Relaxed surfaces of Mg2Pt13Ag5 (C2/m)

Miller indices refer to the conventional cell with roughly a = 4.8 Å, b = 13.9 Å, c = 9.5 Å, beta = 100.0°. A slab's termination, or an adsorbate's site, needn't be the most stable one. Unless it was free, the lattice is the bulk crystal's, which may come from another functional.

A (001) slab (5 Ag, 2 Mg and 13 Pt atoms), relaxed in r2SCAN with the first 10 atoms held:
20
Lattice="4.8386 0 0 2.4193 6.9511 0 0 0 21.3395" pbc="T T F"
Pt 0.012 0 6.013
Pt 2.457 1.412 5.983
Pt 4.878 2.8 5.998
Pt 2.459 4.151 5.998
Pt 4.876 5.539 5.983
Pt 3.271 0 8.233
Pt 0.852 1.442 8.233
Mg 3.271 2.708 8.233
Mg 5.691 4.243 8.233
Pt 3.271 5.509 8.233
Pt 1.689 0 10.463
Pt 4.107 1.396 10.501
Pt 1.67 2.789 10.485
Pt 4.09 4.162 10.485
Pt 6.527 5.555 10.501
Ag 0.089 0 12.879
Ag 2.494 1.384 12.864
Ag 4.899 2.783 12.877
Ag 2.48 4.168 12.877
Ag 4.914 5.568 12.864

A (001) slab with H2O added as an adsorbate (10 Ag, 2 H, 4 Mg, 1 O and 26 Pt atoms), relaxed in r2SCAN with the first 20 atoms held:
43
Lattice="2.4193 6.9511 0 -9.6771 0 0 0 0 21.3395" pbc="T T F"
Ag -9.591 0 5.952
Ag -4.753 0 5.952
Ag -7.186 1.384 5.963
Ag -2.348 1.384 5.963
Ag -4.779 2.783 5.952
Ag 0.06 2.783 5.952
Ag -7.198 4.168 5.952
Ag -2.36 4.168 5.952
Ag -4.767 5.567 5.963
Ag 0.072 5.567 5.963
Pt -5.579 1.402 8.324
Pt -0.74 1.402 8.324
Pt -8.003 2.795 8.349
Pt -3.165 2.795 8.349
Pt -5.584 4.156 8.349
Pt -0.745 4.156 8.349
Pt -3.16 5.549 8.324
Pt 1.679 5.549 8.324
Pt -7.989 0 8.356
Pt -3.151 0 8.356
Pt -1.582 0.001 10.576
Pt -8.843 1.458 10.585
Pt -4.005 1.453 10.587
Mg -6.418 2.708 10.616
Mg -1.578 2.715 10.612
Mg -3.997 4.239 10.615
Mg 0.841 4.239 10.613
Pt -6.422 5.491 10.586
Pt -1.585 5.499 10.586
Pt -3.982 6.95 10.601
Pt -4.884 0.002 12.845
Pt -0.02 0.003 12.807
Pt -7.269 1.417 12.832
Pt -2.397 1.419 12.823
Pt -4.829 2.808 12.83
Pt 0.014 2.8 12.838
Pt -2.405 4.146 12.832
Pt -7.249 4.154 12.836
Pt -4.849 5.536 12.831
Pt 0.022 5.537 12.825
O -4.53 0.015 15.201
H -4.006 0.827 15.26
H -1.461 6.25 15.254

A (001) slab with H2O added as an adsorbate (10 Ag, 2 H, 4 Mg, 1 O and 26 Pt atoms), relaxed in r2SCAN with the first 20 atoms held:
43
Lattice="2.4193 6.9511 0 -9.6771 0 0 0 0 21.3395" pbc="T T F"
Pt -9.665 0 6.013
Pt -4.826 0 6.013
Pt -7.22 1.412 5.983
Pt -2.382 1.412 5.983
Pt -4.799 2.8 5.998
Pt 0.04 2.8 5.998
Pt -7.218 4.151 5.998
Pt -2.38 4.151 5.998
Pt -4.801 5.539 5.983
Pt 0.038 5.539 5.983
Pt -6.406 0 8.233
Pt -1.567 0 8.233
Pt -8.825 1.442 8.233
Pt -3.987 1.442 8.233
Mg -6.406 2.708 8.233
Mg -1.567 2.708 8.233
Mg -3.987 4.243 8.233
Mg 0.852 4.243 8.233
Pt -6.406 5.509 8.233
Pt -1.567 5.509 8.233
Pt -7.993 0.002 10.463
Pt -5.576 1.398 10.494
Pt -0.736 1.397 10.5
Pt -8.007 2.79 10.482
Pt -3.17 2.79 10.498
Pt -5.589 4.166 10.49
Pt -0.755 4.162 10.493
Pt -3.153 5.552 10.508
Pt 1.688 5.555 10.498
Pt -0.735 6.949 10.457
Ag 0.074 5.57 12.848
Ag -9.594 0 12.888
Ag -4.754 0.009 12.861
Ag -7.19 1.383 12.867
Ag -2.348 1.375 12.859
Ag -4.795 2.781 12.875
Ag 0.063 2.776 12.86
Ag -7.207 4.169 12.884
Ag -2.375 4.164 12.917
Ag -4.777 5.572 12.859
O -2.07 4.296 15.479
H -1.197 3.894 15.568
H -1.907 5.244 15.556

A (001) slab with NH3 added as an adsorbate (10 Ag, 3 H, 4 Mg, 1 N and 26 Pt atoms), relaxed in r2SCAN with the first 20 atoms held:
44
Lattice="2.4193 6.9511 0 -9.6771 0 0 0 0 21.3395" pbc="T T F"
Ag -9.591 0 5.952
Ag -4.753 0 5.952
Ag -7.186 1.384 5.963
Ag -2.348 1.384 5.963
Ag -4.779 2.783 5.952
Ag 0.06 2.783 5.952
Ag -7.198 4.168 5.952
Ag -2.36 4.168 5.952
Ag -4.767 5.567 5.963
Ag 0.072 5.567 5.963
Pt -5.579 1.402 8.324
Pt -0.74 1.402 8.324
Pt -8.003 2.795 8.349
Pt -3.165 2.795 8.349
Pt -5.584 4.156 8.349
Pt -0.745 4.156 8.349
Pt -3.16 5.549 8.324
Pt 1.679 5.549 8.324
Pt -7.989 0 8.356
Pt -3.151 0 8.356
Pt -1.574 0.001 10.579
Pt -4.002 1.443 10.587
Pt -8.831 1.455 10.583
Mg -6.409 2.708 10.614
Mg -1.569 2.712 10.611
Mg -3.987 4.239 10.612
Mg 0.848 4.24 10.612
Pt -6.413 5.492 10.585
Pt -1.581 5.508 10.586
Pt -3.967 6.949 10.617
Pt 0 0.001 12.811
Pt -7.253 1.418 12.832
Pt -2.373 1.421 12.825
Pt -4.812 2.818 12.828
Pt 0.032 2.797 12.837
Pt -2.385 4.14 12.83
Pt -7.233 4.152 12.836
Pt -4.834 5.533 12.83
Pt 0.048 5.532 12.824
Pt -4.854 0.002 12.891
N -4.656 0.006 15.019
H -4.211 0.868 15.315
H -1.665 6.169 15.304
H -3.152 6.884 15.448

A (001) slab with NH3 added as an adsorbate (10 Ag, 3 H, 4 Mg, 1 N and 26 Pt atoms), relaxed in r2SCAN with the first 20 atoms held:
44
Lattice="2.4193 6.9511 0 -9.6771 0 0 0 0 21.3395" pbc="T T F"
Pt -9.665 0 6.013
Pt -4.826 0 6.013
Pt -7.22 1.412 5.983
Pt -2.382 1.412 5.983
Pt -4.799 2.8 5.998
Pt 0.04 2.8 5.998
Pt -7.218 4.151 5.998
Pt -2.38 4.151 5.998
Pt -4.801 5.539 5.983
Pt 0.038 5.539 5.983
Pt -6.406 0 8.233
Pt -1.567 0 8.233
Pt -8.825 1.442 8.233
Pt -3.987 1.442 8.233
Mg -6.406 2.708 8.233
Mg -1.567 2.708 8.233
Mg -3.987 4.243 8.233
Mg 0.852 4.243 8.233
Pt -6.406 5.509 8.233
Pt -1.567 5.509 8.233
Pt -7.997 0.005 10.461
Pt -5.579 1.399 10.489
Pt -0.739 1.399 10.501
Pt -8.01 2.791 10.482
Pt -3.171 2.796 10.501
Pt -5.591 4.169 10.488
Pt -0.76 4.163 10.502
Pt -3.155 5.552 10.513
Pt 1.687 5.555 10.497
Pt -0.738 6.949 10.453
Ag 0.075 5.574 12.844
Ag -9.599 0.002 12.894
Ag -4.757 0.017 12.86
Ag -7.193 1.382 12.869
Ag -2.353 1.373 12.85
Ag -4.807 2.781 12.867
Ag 0.063 2.774 12.862
Ag -7.211 4.17 12.889
Ag -2.382 4.167 12.943
Ag -4.79 5.575 12.851
N -2.285 4.178 15.327
H -2.703 3.334 15.7
H -1.326 4.231 15.651
H -2.791 4.976 15.69
